Relaxed structures from a DFT study of MoCl4 adsorbed on Mo(110) precovered with 5.3 Cl per nm²

They can include metastable forms and reference structures, such as a clean host or a free molecule. Learned potentials proposed many of the starting structures, and made any amorphous part.

A slab (Cl10Mo65), relaxed in rev-vdW-DF2 with the first 32 atoms held:
75
Lattice="10.9074 0 0 -3.6358 10.2836 0 0 0 22.5" pbc="T T F"
Mo 0 0 6
Mo 2.727 0 6
Mo 5.454 0 6
Mo 8.181 0 6
Mo -0.909 2.571 6
Mo 1.818 2.571 6
Mo 4.545 2.571 6
Mo 7.272 2.571 6
Mo -1.818 5.142 6
Mo 0.909 5.142 6
Mo 3.636 5.142 6
Mo 6.363 5.142 6
Mo -2.727 7.713 6
Mo 0 7.713 6
Mo 2.727 7.713 6
Mo 5.454 7.713 6
Mo 0.909 1.285 8.226
Mo 3.636 1.285 8.226
Mo 6.363 1.285 8.226
Mo 9.089 1.285 8.226
Mo 0 3.856 8.226
Mo 2.727 3.856 8.226
Mo 5.454 3.856 8.226
Mo 8.181 3.856 8.226
Mo -0.909 6.427 8.226
Mo 1.818 6.427 8.226
Mo 4.545 6.427 8.226
Mo 7.272 6.427 8.226
Mo -1.818 8.998 8.226
Mo 0.909 8.998 8.226
Mo 3.636 8.998 8.226
Mo 6.363 8.998 8.226
Mo 5.474 0.01 10.439
Mo 8.191 0.003 10.438
Mo -0.909 2.592 10.434
Mo 6.357 5.141 10.448
Mo 9.082 5.144 10.439
Mo -2.726 7.717 10.423
Mo -0.007 7.718 10.438
Mo 2.71 7.681 10.423
Mo -0.91 10.279 10.446
Mo 10.899 0.019 10.486
Mo 7.276 2.541 10.459
Mo 1.828 2.578 10.506
Mo 4.569 2.552 10.475
Mo 3.637 5.136 10.52
Mo 0.889 5.151 10.535
Mo 5.438 7.707 10.485
Mo 8.197 3.853 12.544
Mo 0.895 9 12.536
Mo 0.851 1.362 12.605
Mo 2.75 3.85 12.623
Mo 7.22 6.45 12.572
Mo -1.839 9.024 12.611
Mo 3.624 8.971 12.605
Mo 3.7 1.161 12.676
Mo 6.405 1.223 12.716
Mo 9.12 1.3 12.745
Mo 0.035 3.836 12.716
Mo 5.591 3.813 12.675
Mo 1.795 6.392 12.694
Mo -1.074 6.519 12.676
Mo 4.511 6.466 12.707
Mo 6.407 8.999 12.663
Cl 4.081 2.9 14.488
Cl -1.556 4.808 14.524
Cl 0.325 7.65 14.533
Cl 2.046 0.384 14.556
Cl 1.562 4.694 14.618
Cl 5.955 5.526 14.562
Mo 4.628 9.978 14.733
Cl 3.576 7.729 14.851
Cl 9.492 1.692 15.189
Cl 6.66 8.76 15.152
Cl 6.282 0.907 15.269

A slab (Cl10Mo65), relaxed in rev-vdW-DF2 with the first 32 atoms held:
75
Lattice="10.9074 0 0 -3.6358 10.2836 0 0 0 22.5" pbc="T T F"
Mo 0 0 6
Mo 2.727 0 6
Mo 5.454 0 6
Mo 8.181 0 6
Mo -0.909 2.571 6
Mo 1.818 2.571 6
Mo 4.545 2.571 6
Mo 7.272 2.571 6
Mo -1.818 5.142 6
Mo 0.909 5.142 6
Mo 3.636 5.142 6
Mo 6.363 5.142 6
Mo -2.727 7.713 6
Mo 0 7.713 6
Mo 2.727 7.713 6
Mo 5.454 7.713 6
Mo 0.909 1.285 8.226
Mo 3.636 1.285 8.226
Mo 6.363 1.285 8.226
Mo 9.089 1.285 8.226
Mo 0 3.856 8.226
Mo 2.727 3.856 8.226
Mo 5.454 3.856 8.226
Mo 8.181 3.856 8.226
Mo -0.909 6.427 8.226
Mo 1.818 6.427 8.226
Mo 4.545 6.427 8.226
Mo 7.272 6.427 8.226
Mo -1.818 8.998 8.226
Mo 0.909 8.998 8.226
Mo 3.636 8.998 8.226
Mo 6.363 8.998 8.226
Mo 7.251 2.541 10.395
Mo -0.91 2.572 10.445
Mo -1.796 5.173 10.396
Mo 0.007 7.713 10.437
Mo 1.821 10.279 10.436
Mo 2.72 0.006 10.484
Mo 10.897 0.013 10.465
Mo 1.803 2.577 10.465
Mo 4.521 2.596 10.46
Mo 0.935 5.126 10.5
Mo 3.638 5.144 10.473
Mo 6.362 5.143 10.453
Mo 2.729 7.711 10.544
Mo 5.452 7.712 10.473
Mo 8.149 7.728 10.46
Mo 4.568 10.264 10.5
Mo 6.297 1.29 12.533
Mo 8.177 3.859 12.511
Mo -0.935 6.486 12.532
Mo 3.658 1.269 12.572
Mo -1.796 8.983 12.572
Mo 9.103 1.305 12.701
Mo 0.813 1.354 12.693
Mo -0.013 3.837 12.703
Mo 5.48 3.844 12.688
Mo 2.716 3.851 12.686
Mo 1.784 6.406 12.673
Mo 4.64 6.362 12.68
Mo 7.294 6.411 12.69
Mo 0.864 9.03 12.711
Mo 3.642 9.04 12.673
Mo 6.364 9.009 12.686
Cl 0.353 7.351 14.55
Cl 2.542 2.116 14.575
Cl 3.092 5.48 14.577
Cl 4.95 8.116 14.578
Cl -2.967 9.751 14.576
Cl 2.272 10.075 14.552
Mo 8.294 3.78 14.803
Cl 5.902 3.407 15.143
Cl 7.856 6.162 15.144
Cl 8.768 1.429 15.188
Cl -0.238 4.11 15.185

A slab (Cl10Mo65, net moment 0.9 μB), relaxed in rev-vdW-DF2 with the first 32 atoms held:
75
Lattice="10.9074 0 0 -3.6358 10.2836 0 0 0 22.5" pbc="T T F"
Mo 0 0 6
Mo 2.727 0 6
Mo 5.454 0 6
Mo 8.181 0 6
Mo -0.909 2.571 6
Mo 1.818 2.571 6
Mo 4.545 2.571 6
Mo 7.272 2.571 6
Mo -1.818 5.142 6
Mo 0.909 5.142 6
Mo 3.636 5.142 6
Mo 6.363 5.142 6
Mo -2.727 7.713 6
Mo 0 7.713 6
Mo 2.727 7.713 6
Mo 5.454 7.713 6
Mo 0.909 1.285 8.226
Mo 3.636 1.285 8.226
Mo 6.363 1.285 8.226
Mo 9.089 1.285 8.226
Mo 0 3.856 8.226
Mo 2.727 3.856 8.226
Mo 5.454 3.856 8.226
Mo 8.181 3.856 8.226
Mo -0.909 6.427 8.226
Mo 1.818 6.427 8.226
Mo 4.545 6.427 8.226
Mo 7.272 6.427 8.226
Mo -1.818 8.998 8.226
Mo 0.909 8.998 8.226
Mo 3.636 8.998 8.226
Mo 6.363 8.998 8.226
Mo 8.175 0.006 10.43
Mo -0.904 2.564 10.43
Mo 0.884 5.114 10.397
Mo 3.635 5.143 10.447
Mo 0.001 7.712 10.447
Mo 2.752 7.74 10.396
Mo 0.012 0.006 10.512
Mo 5.433 0.016 10.494
Mo 1.839 2.555 10.494
Mo 4.542 2.575 10.476
Mo 7.26 2.565 10.512
Mo 6.351 5.144 10.464
Mo 9.061 5.166 10.467
Mo -2.715 7.71 10.464
Mo 5.482 7.688 10.467
Mo -0.906 10.28 10.476
Mo -0.06 3.841 12.534
Mo 1.818 6.428 12.511
Mo 3.695 9.012 12.534
Mo 8.211 3.86 12.572
Mo 6.333 8.994 12.572
Mo 0.896 1.317 12.677
Mo 3.636 1.285 12.682
Mo 6.376 1.254 12.677
Mo 9.089 1.286 12.704
Mo 2.722 3.89 12.694
Mo 5.358 3.935 12.678
Mo -0.898 6.416 12.702
Mo 4.532 6.439 12.702
Mo 7.272 6.427 12.694
Mo -1.722 8.919 12.678
Mo 0.914 8.964 12.695
Cl 7.734 0.232 14.563
Cl 2.196 0.396 14.569
Cl 5.076 2.175 14.569
Cl -0.463 2.337 14.563
Cl 7.085 4.715 14.58
Cl 7.457 8.139 14.58
Mo 1.817 6.424 14.815
Cl 2.367 4.077 15.191
Cl -0.567 5.977 15.156
Cl 4.201 6.874 15.156
Cl 1.271 8.772 15.191

A slab (Cl10Mo65), relaxed in rev-vdW-DF2 with the first 32 atoms held:
75
Lattice="10.9074 0 0 -3.6358 10.2836 0 0 0 22.5" pbc="T T F"
Mo 0 0 6
Mo 2.727 0 6
Mo 5.454 0 6
Mo 8.181 0 6
Mo -0.909 2.571 6
Mo 1.818 2.571 6
Mo 4.545 2.571 6
Mo 7.272 2.571 6
Mo -1.818 5.142 6
Mo 0.909 5.142 6
Mo 3.636 5.142 6
Mo 6.363 5.142 6
Mo -2.727 7.713 6
Mo 0 7.713 6
Mo 2.727 7.713 6
Mo 5.454 7.713 6
Mo 0.909 1.285 8.226
Mo 3.636 1.285 8.226
Mo 6.363 1.285 8.226
Mo 9.089 1.285 8.226
Mo 0 3.856 8.226
Mo 2.727 3.856 8.226
Mo 5.454 3.856 8.226
Mo 8.181 3.856 8.226
Mo -0.909 6.427 8.226
Mo 1.818 6.427 8.226
Mo 4.545 6.427 8.226
Mo 7.272 6.427 8.226
Mo -1.818 8.998 8.226
Mo 0.909 8.998 8.226
Mo 3.636 8.998 8.226
Mo 6.363 8.998 8.226
Mo 0.919 5.13 10.45
Mo 6.355 5.153 10.437
Mo -0.017 7.723 10.443
Mo 8.173 7.706 10.426
Mo -0.909 10.279 10.421
Mo 0.025 0.001 10.452
Mo 8.19 -0.001 10.455
Mo 7.283 2.539 10.479
Mo -0.91 2.595 10.468
Mo 1.82 2.565 10.492
Mo 4.557 2.566 10.475
Mo 3.642 5.117 10.482
Mo -1.811 5.153 10.454
Mo 2.738 7.707 10.506
Mo 5.44 7.716 10.468
Mo 1.831 10.272 10.455
Mo 3.757 1.233 12.622
Mo 0.919 1.284 12.577
Mo 5.471 3.866 12.635
Mo 8.154 3.87 12.598
Mo -0.822 6.394 12.562
Mo 1.723 6.451 12.57
Mo 7.272 6.456 12.617
Mo -1.822 8.967 12.648
Mo 0.897 9.045 12.608
Mo 6.355 8.962 12.555
Mo 6.486 1.229 12.728
Mo 9.167 1.263 12.702
Mo 0.021 3.824 12.749
Mo 2.661 3.919 12.706
Mo 4.611 6.344 12.697
Mo 3.588 9.027 12.721
Cl 2.203 0.328 14.516
Cl 4.022 2.876 14.493
Cl 5.09 8.059 14.546
Cl 2.891 5.651 14.568
Cl -1.994 7.263 14.553
Mo 8.632 2.679 14.713
Cl 7.024 4.615 14.759
Cl 1.885 8.694 14.763
Cl 9.963 0.696 15.053
Cl -0.277 3.982 15.224
Cl 6.683 1.392 15.275

A slab (Cl10Mo65, net moment 2 μB), relaxed in rev-vdW-DF2 with the first 32 atoms held:
75
Lattice="10.9074 0 0 -3.6358 10.2836 0 0 0 27.5" pbc="T T F"
Mo 0 0 6
Mo 2.727 0 6
Mo 5.454 0 6
Mo 8.181 0 6
Mo -0.909 2.571 6
Mo 1.818 2.571 6
Mo 4.545 2.571 6
Mo 7.272 2.571 6
Mo -1.818 5.142 6
Mo 0.909 5.142 6
Mo 3.636 5.142 6
Mo 6.363 5.142 6
Mo -2.727 7.713 6
Mo 0 7.713 6
Mo 2.727 7.713 6
Mo 5.454 7.713 6
Mo 0.909 1.285 8.226
Mo 3.636 1.285 8.226
Mo 6.363 1.285 8.226
Mo 9.089 1.285 8.226
Mo 0 3.856 8.226
Mo 2.727 3.856 8.226
Mo 5.454 3.856 8.226
Mo 8.181 3.856 8.226
Mo -0.909 6.427 8.226
Mo 1.818 6.427 8.226
Mo 4.545 6.427 8.226
Mo 7.272 6.427 8.226
Mo -1.818 8.998 8.226
Mo 0.909 8.998 8.226
Mo 3.636 8.998 8.226
Mo 6.363 8.998 8.226
Mo 7.293 2.587 10.443
Mo 5.475 7.729 10.442
Mo 8.178 0.005 10.469
Mo -0.901 2.574 10.466
Mo 1.821 2.559 10.473
Mo 4.533 2.565 10.454
Mo 0.918 5.123 10.487
Mo 3.643 5.135 10.472
Mo 6.36 5.147 10.468
Mo 9.087 5.137 10.459
Mo -2.719 7.716 10.465
Mo 0.003 7.701 10.473
Mo 2.715 7.706 10.454
Mo -0.899 10.264 10.485
Mo 1.826 10.276 10.473
Mo 7.269 10.279 10.458
Mo 0.984 1.255 12.633
Mo 3.628 1.325 12.62
Mo 6.336 1.294 12.609
Mo 9 1.287 12.626
Mo 5.501 3.841 12.604
Mo -0.089 3.938 12.645
Mo -0.836 6.396 12.638
Mo 4.517 6.435 12.608
Mo 7.181 6.429 12.624
Mo 1.81 6.467 12.62
Mo 3.684 8.983 12.605
Mo -1.907 9.08 12.642
Mo 2.822 3.799 12.726
Mo 8.266 3.782 12.657
Mo 1.004 8.941 12.726
Mo 6.447 8.922 12.656
Cl 4.937 0.512 14.573
Cl 1.118 2.921 14.555
Cl 6.972 4.719 14.562
Cl 3.121 5.654 14.573
Cl -0.704 8.068 14.552
Cl 5.154 9.853 14.563
Cl 7.205 9.784 17.942
Cl -2.139 6.546 18.059
Mo -2.766 8.287 19.329
Cl -0.982 9.164 20.366
Cl 6.639 7.656 20.867

A slab (Cl6Mo64), relaxed in rev-vdW-DF2 with the first 32 atoms held:
70
Lattice="10.9074 0 0 -3.6358 10.2836 0 0 0 22.5" pbc="T T F"
Mo 0 0 6
Mo 2.727 0 6
Mo 5.454 0 6
Mo 8.181 0 6
Mo -0.909 2.571 6
Mo 1.818 2.571 6
Mo 4.545 2.571 6
Mo 7.272 2.571 6
Mo -1.818 5.142 6
Mo 0.909 5.142 6
Mo 3.636 5.142 6
Mo 6.363 5.142 6
Mo -2.727 7.713 6
Mo 0 7.713 6
Mo 2.727 7.713 6
Mo 5.454 7.713 6
Mo 0.909 1.285 8.226
Mo 3.636 1.285 8.226
Mo 6.363 1.285 8.226
Mo 9.089 1.285 8.226
Mo 0 3.856 8.226
Mo 2.727 3.856 8.226
Mo 5.454 3.856 8.226
Mo 8.181 3.856 8.226
Mo -0.909 6.427 8.226
Mo 1.818 6.427 8.226
Mo 4.545 6.427 8.226
Mo 7.272 6.427 8.226
Mo -1.818 8.998 8.226
Mo 0.909 8.998 8.226
Mo 3.636 8.998 8.226
Mo 6.363 8.998 8.226
Mo 8.164 0.002 10.44
Mo -0.892 2.569 10.44
Mo 0.911 5.156 10.425
Mo 2.725 7.698 10.425
Mo 0.011 0.007 10.512
Mo 2.712 0.004 10.458
Mo 5.454 0.007 10.489
Mo 1.817 2.564 10.489
Mo 4.56 2.567 10.458
Mo 7.261 2.564 10.512
Mo 3.645 5.136 10.465
Mo 6.367 5.134 10.451
Mo 9.085 5.15 10.467
Mo -0.009 7.718 10.465
Mo 5.459 7.705 10.467
Mo 8.177 7.72 10.451
Mo 3.636 1.285 12.64
Mo -0.031 3.886 12.633
Mo 2.701 3.938 12.557
Mo 8.232 3.867 12.57
Mo -0.846 6.395 12.586
Mo 1.818 6.428 12.624
Mo 4.48 6.459 12.587
Mo 0.935 8.915 12.558
Mo 3.666 8.968 12.633
Mo 6.311 8.987 12.569
Mo 0.913 1.307 12.674
Mo 6.359 1.264 12.674
Mo 9.089 1.286 12.694
Mo 5.395 3.936 12.688
Mo 7.272 6.427 12.664
Mo -1.759 8.919 12.688
Cl 7.671 0.233 14.581
Cl 2.252 0.349 14.568
Cl 5.019 2.221 14.568
Cl -0.4 2.337 14.581
Cl 7.091 4.723 14.569
Cl 7.451 8.131 14.568
